Relaxed structures from a DFT study of (CH3)2NNH2 adsorbed on Ru(0001) precovered with 1.3 dmbd per nm²

They can include metastable forms and reference structures, such as a clean host or a free molecule. Learned potentials proposed many of the starting structures, and made any amorphous part.

A slab (C14H28N2Ru100), relaxed in rev-vdW-DF2 with the first 50 atoms held:
144
Lattice="13.5531 0 0 -6.7765 11.7373 0 0 0 25" pbc="T T F"
Ru 0 1.565 6
Ru 2.711 1.565 6
Ru 5.421 1.565 6
Ru 8.132 1.565 6
Ru 10.842 1.565 6
Ru -1.355 3.912 6
Ru 1.355 3.912 6
Ru 4.066 3.912 6
Ru 6.777 3.912 6
Ru 9.487 3.912 6
Ru -2.711 6.26 6
Ru 0 6.26 6
Ru 2.711 6.26 6
Ru 5.421 6.26 6
Ru 8.132 6.26 6
Ru -4.066 8.607 6
Ru -1.355 8.607 6
Ru 1.355 8.607 6
Ru 4.066 8.607 6
Ru 6.776 8.607 6
Ru -5.421 10.955 6
Ru -2.711 10.955 6
Ru 0 10.955 6
Ru 2.711 10.955 6
Ru 5.421 10.955 6
Ru 1.355 0.782 8.138
Ru 4.066 0.782 8.138
Ru 6.777 0.782 8.138
Ru 9.487 0.782 8.138
Ru 12.198 0.782 8.138
Ru 0 3.13 8.138
Ru 2.711 3.13 8.138
Ru 5.421 3.13 8.138
Ru 8.132 3.13 8.138
Ru 10.843 3.13 8.138
Ru -1.355 5.477 8.138
Ru 1.355 5.477 8.138
Ru 4.066 5.477 8.138
Ru 6.777 5.477 8.138
Ru 9.487 5.477 8.138
Ru -2.711 7.825 8.138
Ru 0 7.825 8.138
Ru 2.711 7.825 8.138
Ru 5.421 7.825 8.138
Ru 8.132 7.825 8.138
Ru -4.066 10.172 8.138
Ru -1.355 10.172 8.138
Ru 1.355 10.172 8.138
Ru 4.066 10.172 8.138
Ru 6.777 10.172 8.138
Ru 2.713 6.255 10.25
Ru 2.71 10.956 10.231
Ru 0.003 1.567 10.279
Ru 2.71 1.567 10.267
Ru 5.428 1.574 10.265
Ru 8.136 1.566 10.272
Ru 10.843 1.562 10.273
Ru -1.354 3.919 10.273
Ru 1.353 3.914 10.27
Ru 4.073 3.909 10.283
Ru 6.771 3.916 10.285
Ru 9.488 3.912 10.28
Ru -2.712 6.262 10.266
Ru 0.001 6.269 10.264
Ru 5.425 6.254 10.264
Ru 8.137 6.259 10.268
Ru -4.07 8.603 10.273
Ru -1.355 8.604 10.281
Ru 1.363 8.599 10.285
Ru 4.061 8.622 10.283
Ru 6.795 8.606 10.284
Ru -5.426 10.957 10.274
Ru -2.713 10.957 10.281
Ru -0.015 10.954 10.273
Ru 5.42 10.95 10.279
Ru 1.334 0.786 12.335
Ru 6.788 0.77 12.3
Ru 12.238 0.802 12.336
Ru 0.002 3.141 12.342
Ru 8.153 3.13 12.322
Ru 10.849 3.125 12.333
Ru 2.652 3.159 12.31
Ru 6.787 5.447 12.329
Ru 9.495 5.432 12.335
Ru -1.322 5.462 12.327
Ru 1.335 5.475 12.333
Ru 4.064 5.46 12.334
Ru 0.029 7.792 12.334
Ru 5.441 7.798 12.334
Ru -4.067 10.214 12.349
Ru -1.338 10.185 12.347
Ru 1.33 10.172 12.346
Ru 6.781 10.202 12.329
Ru 4.078 0.825 12.371
Ru 9.496 0.812 12.352
Ru 5.435 3.129 12.408
Ru -2.689 7.825 12.415
Ru 8.107 7.827 12.42
Ru 4.07 10.204 12.434
Ru 2.738 7.82 12.467
C -2.783 9.344 14.123
C 2.71 10.771 14.091
C 4.096 7.32 14.16
H 1.615 10.415 14.228
H 5.187 7.667 14.252
H -3.686 9.996 14.347
N 4.19 1.384 14.486
C 3.143 8.356 14.528
C 3.682 9.763 14.504
H -1.877 9.87 14.511
H 9.571 0.043 14.554
N 5.13 2.519 14.647
C -2.88 7.947 14.567
C 8.13 8.044 14.597
H 6.747 1.155 14.703
H 3.235 1.734 14.662
H 3.999 6.342 14.662
C -4.186 7.319 14.659
H 10.003 5.205 14.757
H 8.133 9.111 14.843
H 3.587 3.902 15.035
H 7.275 7.513 15.029
H 8.287 5.51 15.148
H -0.793 7.866 15.088
H 4.406 0.657 15.187
C 9.302 5.921 15.231
H -1.609 6.306 15.249
C 6.349 2.002 15.293
H 7.105 2.797 15.297
H 1.711 7.01 15.45
C -1.739 7.39 15.386
H 5.064 11.173 15.399
C 4.518 3.552 15.508
H 1.257 8.726 15.548
H 5.615 9.488 15.467
C 4.727 10.135 15.536
H 5.221 4.394 15.567
C 2.107 8.028 15.584
H 6.128 1.671 16.329
H 9.576 5.959 16.304
H 4.318 3.151 16.52
H -1.902 7.585 16.465
H 2.557 8.1 16.594
H 4.314 10.031 16.559

A slab (C14H28N2Ru100), relaxed in rev-vdW-DF2 with the first 50 atoms held:
144
Lattice="13.5531 0 0 -6.7765 11.7373 0 0 0 25" pbc="T T F"
Ru 0 1.565 6
Ru 2.711 1.565 6
Ru 5.421 1.565 6
Ru 8.132 1.565 6
Ru 10.842 1.565 6
Ru -1.355 3.912 6
Ru 1.355 3.912 6
Ru 4.066 3.912 6
Ru 6.777 3.912 6
Ru 9.487 3.912 6
Ru -2.711 6.26 6
Ru 0 6.26 6
Ru 2.711 6.26 6
Ru 5.421 6.26 6
Ru 8.132 6.26 6
Ru -4.066 8.607 6
Ru -1.355 8.607 6
Ru 1.355 8.607 6
Ru 4.066 8.607 6
Ru 6.776 8.607 6
Ru -5.421 10.955 6
Ru -2.711 10.955 6
Ru 0 10.955 6
Ru 2.711 10.955 6
Ru 5.421 10.955 6
Ru 1.355 0.782 8.138
Ru 4.066 0.782 8.138
Ru 6.777 0.782 8.138
Ru 9.487 0.782 8.138
Ru 12.198 0.782 8.138
Ru 0 3.13 8.138
Ru 2.711 3.13 8.138
Ru 5.421 3.13 8.138
Ru 8.132 3.13 8.138
Ru 10.843 3.13 8.138
Ru -1.355 5.477 8.138
Ru 1.355 5.477 8.138
Ru 4.066 5.477 8.138
Ru 6.777 5.477 8.138
Ru 9.487 5.477 8.138
Ru -2.711 7.825 8.138
Ru 0 7.825 8.138
Ru 2.711 7.825 8.138
Ru 5.421 7.825 8.138
Ru 8.132 7.825 8.138
Ru -4.066 10.172 8.138
Ru -1.355 10.172 8.138
Ru 1.355 10.172 8.138
Ru 4.066 10.172 8.138
Ru 6.777 10.172 8.138
Ru -4.062 8.612 10.231
Ru -0.005 1.565 10.272
Ru 2.7 1.572 10.268
Ru 5.425 1.575 10.271
Ru 8.141 1.565 10.281
Ru 10.842 1.568 10.271
Ru -1.358 3.911 10.275
Ru 1.362 3.915 10.275
Ru 4.07 3.916 10.283
Ru 6.785 3.904 10.282
Ru 9.478 3.908 10.269
Ru -2.707 6.254 10.269
Ru 0.003 6.263 10.277
Ru 2.711 6.254 10.263
Ru 5.412 6.253 10.275
Ru 8.123 6.27 10.274
Ru -1.35 8.616 10.28
Ru 1.349 8.617 10.277
Ru 4.063 8.609 10.269
Ru 6.787 8.61 10.274
Ru -2.723 10.947 10.275
Ru -5.412 10.956 10.271
Ru 0.007 10.955 10.255
Ru 2.711 10.951 10.282
Ru 5.422 10.957 10.28
Ru 9.5 0.732 12.341
Ru 1.332 0.809 12.333
Ru 4.072 0.834 12.349
Ru 6.777 0.775 12.327
Ru 12.227 0.757 12.33
Ru 0.049 3.107 12.333
Ru 2.705 3.111 12.332
Ru 5.411 3.164 12.333
Ru 1.311 5.466 12.315
Ru 6.771 5.502 12.318
Ru 9.483 5.494 12.329
Ru -2.682 7.82 12.337
Ru 0.002 7.814 12.331
Ru 8.107 7.825 12.35
Ru 5.477 7.856 12.306
Ru 1.367 10.16 12.332
Ru 4.08 10.18 12.336
Ru 6.752 10.19 12.336
Ru 8.1 3.131 12.426
Ru 10.852 3.143 12.415
Ru -1.331 5.497 12.352
Ru 4.055 5.482 12.403
Ru 2.714 7.817 12.383
Ru -1.363 10.2 12.446
Ru -4.09 10.157 12.45
C 10.741 4.63 14.123
C -3.86 8.707 14.113
C -1.593 11.661 14.136
H -2.993 7.946 14.226
H 4.329 0.692 14.26
H 9.833 5.288 14.32
H -1.92 5.16 14.526
N 3.143 7.391 14.482
C -3.469 10.054 14.512
C -1.983 10.305 14.509
H 6.079 0.343 14.632
C 9.299 2.624 14.648
C 10.62 3.237 14.564
C 8.072 3.363 14.608
N 3.711 6.024 14.623
H -4.759 8.271 14.595
H 9.9 0.495 14.66
H 1.753 5.222 14.747
H 3.872 8.074 14.739
H 8.09 4.431 14.848
H 7.199 2.846 15.022
H 5.672 6.737 14.952
H -0.854 3.151 15.131
H 2.343 7.502 15.122
H 8.213 0.82 15.161
C 9.236 1.215 15.19
H 11.882 1.586 15.24
H 3.062 4.148 15.298
C 2.706 5.186 15.305
H 2.562 0.137 15.447
C 11.746 2.666 15.397
C 4.939 6.078 15.444
H -0.078 9.814 15.413
H -5.373 10.533 15.428
H 5.361 5.064 15.48
H -1.255 8.485 15.462
C -1.145 9.578 15.543
C -4.307 10.782 15.543
H 9.578 1.212 16.243
H 2.554 5.538 16.346
H 11.556 2.837 16.476
H 4.709 6.433 16.467
H -1.449 9.879 16.565
H -3.987 10.5 16.566
